Relaxed structures: Pm-3m KMgH3(110) on Pm-3m BaSnO3(110)

3 cells of KMgH3(110) on 3 of BaSnO3(110), with [1-11] along [1-11]; the film is strained by +3.8% and +3.8% in the plane and −0.7% along its normal. The learned potential PET-MAD placed the film on the substrate, for up to three pairs of terminations. DFT then relaxed up to 6 Å on each side of the interface, with the rest of the substrate held and the rest of the film rigid, and the same atoms of each slab alone.

The interface (21 Ba, 63 H, 21 K, 21 Mg, 63 O and 21 Sn atoms), relaxed in r2SCAN+rVV10:
210
Lattice="4.1233 5.8312 0 -8.2465 5.8312 0 0 0 53.76" pbc="T T F"
O -6.184 4.471 6.964
O -2.061 4.47 6.964
O 2.063 4.471 6.964
Ba -4.122 5.684 7.972
Ba 0.001 5.684 7.972
Ba -4.122 11.515 7.972
O 0.001 2.621 8.116
O -4.122 8.452 8.116
O 0.001 8.452 8.116
Sn -2.06 2.974 8.213
Sn 2.063 2.974 8.213
Sn -2.06 8.805 8.213
O -6.185 7.136 9.411
O -2.061 7.136 9.411
O 2.062 7.136 9.411
O -2.065 4.23 9.784
O 2.058 4.23 9.784
O -2.065 10.061 9.784
O -0.001 0.017 11.043
Sn -6.185 5.826 11.047
O -4.124 5.848 11.043
Sn -2.062 5.826 11.047
O -0.001 5.848 11.043
Sn 2.061 5.826 11.047
Ba -0.002 2.889 11.093
Ba -4.126 8.72 11.093
Ba -0.003 8.72 11.093
O -2.062 1.458 12.516
O -6.185 4.373 12.516
O -2.062 4.373 12.516
O 2.062 4.373 12.516
O -6.185 7.289 12.516
O -2.062 7.289 12.516
Ba 0 0 13.974
O -4.123 2.916 13.974
Sn -2.062 2.916 13.974
O 0 2.916 13.974
Sn 2.062 2.916 13.974
Ba -4.123 5.831 13.974
Ba 0 5.831 13.974
O -4.123 8.747 13.974
Sn -2.062 8.747 13.974
O -2.062 1.458 15.431
O -6.185 4.373 15.431
O -2.062 4.373 15.431
O 2.062 4.373 15.431
O -6.185 7.289 15.431
O -2.062 7.289 15.431
O 0 0 16.889
Ba -4.123 2.916 16.889
Ba 0 2.916 16.889
Sn -6.185 5.831 16.889
O -4.123 5.831 16.889
Sn -2.062 5.831 16.889
O 0 5.831 16.889
Sn 2.062 5.831 16.889
Ba -4.123 8.747 16.889
O -2.062 1.458 18.347
O -6.185 4.373 18.347
O -2.062 4.373 18.347
O 2.062 4.373 18.347
O -6.185 7.289 18.347
O -2.062 7.289 18.347
Ba 0 0 19.805
O -4.123 2.916 19.805
Sn -2.062 2.916 19.805
O 0 2.916 19.805
Sn 2.062 2.916 19.805
Ba -4.123 5.831 19.805
Ba 0 5.831 19.805
O -4.123 8.747 19.805
Sn -2.062 8.747 19.805
O -2.062 1.458 21.263
O -6.185 4.373 21.263
O -2.062 4.373 21.263
O 2.062 4.373 21.263
O -6.185 7.289 21.263
O -2.062 7.289 21.263
Ba -4.09 2.928 22.68
Ba 0.026 2.891 22.734
Sn -6.175 5.825 22.696
O -4.093 5.844 22.696
Sn -2.059 5.823 22.712
O -0.02 5.775 22.73
Sn 2.04 5.831 22.744
O 4.107 5.816 22.764
Ba -4.185 8.754 22.752
O -6.101 7.216 24.132
O 1.897 7.347 24.135
O -6.116 4.385 24.207
O -2.175 4.442 24.246
O -2.035 7.297 24.218
O 2.12 4.411 24.29
O -0.053 2.82 25.357
Ba -0.008 0.036 25.518
Ba -4.178 5.97 25.519
Ba 0.003 5.802 25.592
Sn -1.966 8.751 25.627
Sn -2.042 2.973 25.709
Sn 1.938 2.973 25.931
O -4.145 3.174 25.985
O -3.872 8.948 26.024
H -2.113 1.496 26.722
H -1.923 7.419 27.083
O -1.627 4.271 27.195
O 1.569 4.569 27.306
O -6.192 5.402 27.406
H -6.08 4.538 27.883
Mg -0.041 4.088 28.395
H 0.469 2.099 28.746
K -4.589 9.123 28.692
K -3.452 4.753 28.852
H -0.4 6.026 28.907
Mg -6.776 6.401 28.959
K 2.105 6.721 28.996
Mg -1.282 7.654 28.98
H -1.82 9.403 28.964
H -5.364 6.65 30.147
H -3.916 11.348 30.136
H -1.334 3.53 30.206
H -2.699 7.168 30.152
H 1.615 4.457 30.335
H 0.156 8.253 30.253
K 0.767 2.181 31.63
Mg -2.617 2.996 31.625
H -3.412 4.938 31.627
K -0.515 5.827 31.623
Mg -3.99 6.914 31.625
H -4.566 8.865 31.637
K -1.919 9.8 31.619
Mg 2.898 4.94 31.669
H 2.243 6.899 31.697
H -1.243 3.516 33.03
H -5.385 6.436 32.989
H -2.593 7.369 32.996
H 0.137 8.35 33.033
H -3.963 11.264 33.009
H 1.534 4.448 33.078
H 0.823 2.034 34.42
Mg 0.136 3.977 34.42
K -3.3 4.949 34.42
Mg -6.736 5.921 34.42
H -0.551 5.921 34.42
K 2.198 6.893 34.42
Mg -1.238 7.865 34.42
K -4.675 8.837 34.42
H -1.926 9.809 34.42
H -1.238 3.492 35.815
H 1.51 4.463 35.815
H -5.362 6.407 35.815
H -2.613 7.379 35.815
H 0.136 8.351 35.815
H -3.987 11.267 35.815
K 0.823 2.034 37.209
Mg -2.613 3.006 37.209
H -3.3 4.949 37.209
Mg 2.885 4.949 37.209
K -0.551 5.921 37.209
Mg -3.987 6.893 37.209
H 2.198 6.893 37.209
H -4.675 8.837 37.209
K -1.926 9.809 37.209
H -1.238 3.492 38.604
H 1.51 4.463 38.604
H -5.362 6.407 38.604
H -2.613 7.379 38.604
H 0.136 8.351 38.604
H -3.987 11.267 38.604
H 0.823 2.034 39.998
Mg 0.136 3.977 39.998
K -3.3 4.949 39.998
Mg -6.736 5.921 39.998
H -0.551 5.921 39.998
K 2.198 6.893 39.998
Mg -1.238 7.865 39.998
K -4.675 8.837 39.998
H -1.926 9.809 39.998
H -1.238 3.492 41.393
H 1.51 4.463 41.393
H -5.362 6.407 41.393
H -2.613 7.379 41.393
H 0.136 8.351 41.393
H -3.987 11.267 41.393
K 0.858 2.048 42.751
Mg -2.595 3.015 42.809
H -3.303 4.946 42.791
Mg 2.902 4.958 42.809
K -0.517 5.936 42.751
Mg -3.97 6.902 42.809
H 2.195 6.89 42.791
H -4.677 8.834 42.791
K -1.891 9.823 42.751
H -1.174 3.512 44.039
H -2.549 7.4 44.039
H -3.923 11.287 44.039
H 1.616 4.5 44.318
H -5.256 6.444 44.318
H 0.242 8.388 44.318
H 0.977 2.088 45.435
Mg 0.041 3.948 45.435
Mg -6.831 5.892 45.435
H -0.398 5.975 45.435
Mg -1.333 7.836 45.435
H -1.772 9.863 45.435
K -3.169 4.999 45.812
K 2.329 6.943 45.812
K -4.544 8.887 45.812
H -1.077 3.553 46.809
H -2.452 7.441 46.809
H -3.826 11.328 46.809

The strained slab of Pm-3m KMgH3(110) alone (63 H, 21 K and 21 Mg atoms), relaxed in r2SCAN+rVV10:
105
Lattice="4.1233 5.8312 0 -8.2465 5.8312 0 0 0 33.6" pbc="T T F"
H -0.872 2.999 7.23
H -2.247 6.886 7.23
H -3.621 10.774 7.23
K -2.911 4.464 8.198
K 2.587 6.408 8.198
K -4.285 8.351 8.198
Mg 0.285 3.406 8.573
Mg -6.587 5.35 8.573
H -0.159 5.437 8.55
Mg -1.09 7.294 8.573
H -7.031 7.381 8.55
H -1.533 9.325 8.55
H 1.881 3.972 9.645
H -4.991 5.916 9.645
H 0.506 7.859 9.645
H -0.912 2.983 9.987
H -2.287 6.87 9.987
H -3.661 10.758 9.987
Mg -2.345 2.477 11.193
H -3.048 4.415 11.196
Mg -3.72 6.364 11.193
H 2.449 6.359 11.196
H -4.423 8.302 11.196
Mg -5.094 10.252 11.193
K -0.268 5.398 11.255
K -7.141 7.342 11.255
K -1.643 9.286 11.255
H -1.005 2.951 12.644
H 1.743 3.923 12.563
H -5.129 5.867 12.563
H -2.38 6.839 12.644
H 0.369 7.81 12.563
H -3.754 10.726 12.644
Mg 0.381 3.441 14
K -3.055 4.413 14
Mg -6.491 5.385 14
H -0.306 5.385 14
K 2.442 6.356 14
H -7.178 7.328 14
Mg -0.993 7.328 14
K -4.43 8.3 14
H -1.681 9.272 14
H -0.994 2.955 15.395
H 1.755 3.927 15.395
H -5.117 5.871 15.395
H -2.368 6.842 15.395
H 0.381 7.814 15.395
H -3.742 10.73 15.395
Mg -2.368 2.469 16.789
H -3.055 4.413 16.789
K -0.306 5.385 16.789
Mg -3.742 6.356 16.789
H 2.442 6.356 16.789
K -7.178 7.328 16.789
H -4.43 8.3 16.789
K -1.681 9.272 16.789
Mg -5.117 10.244 16.789
H -0.994 2.955 18.184
H 1.755 3.927 18.184
H -5.117 5.871 18.184
H -2.368 6.842 18.184
H 0.381 7.814 18.184
H -3.742 10.73 18.184
Mg 0.381 3.441 19.578
K -3.055 4.413 19.578
Mg -6.491 5.385 19.578
H -0.306 5.385 19.578
K 2.442 6.356 19.578
H -7.178 7.328 19.578
Mg -0.993 7.328 19.578
K -4.43 8.3 19.578
H -1.681 9.272 19.578
H -0.994 2.955 20.973
H 1.755 3.927 20.973
H -5.117 5.871 20.973
H -2.368 6.842 20.973
H 0.381 7.814 20.973
H -3.742 10.73 20.973
K -0.272 5.399 22.331
K -7.144 7.343 22.331
K -1.646 9.287 22.331
Mg -2.351 2.478 22.389
H -3.058 4.41 22.371
Mg -3.725 6.365 22.389
H 2.44 6.353 22.371
H -4.432 8.297 22.371
Mg -5.099 10.253 22.389
H -0.929 2.976 23.619
H -2.304 6.863 23.619
H -3.678 10.751 23.619
H 1.861 3.963 23.898
H -5.011 5.907 23.898
H 0.487 7.851 23.898
Mg 0.286 3.412 25.015
Mg -6.586 5.355 25.015
H -0.153 5.439 25.015
Mg -1.088 7.299 25.015
H -7.025 7.382 25.015
H -1.527 9.326 25.015
K -2.924 4.463 25.392
K 2.573 6.406 25.392
K -4.299 8.35 25.392
H -0.832 3.017 26.389
H -2.207 6.904 26.389
H -3.581 10.791 26.389
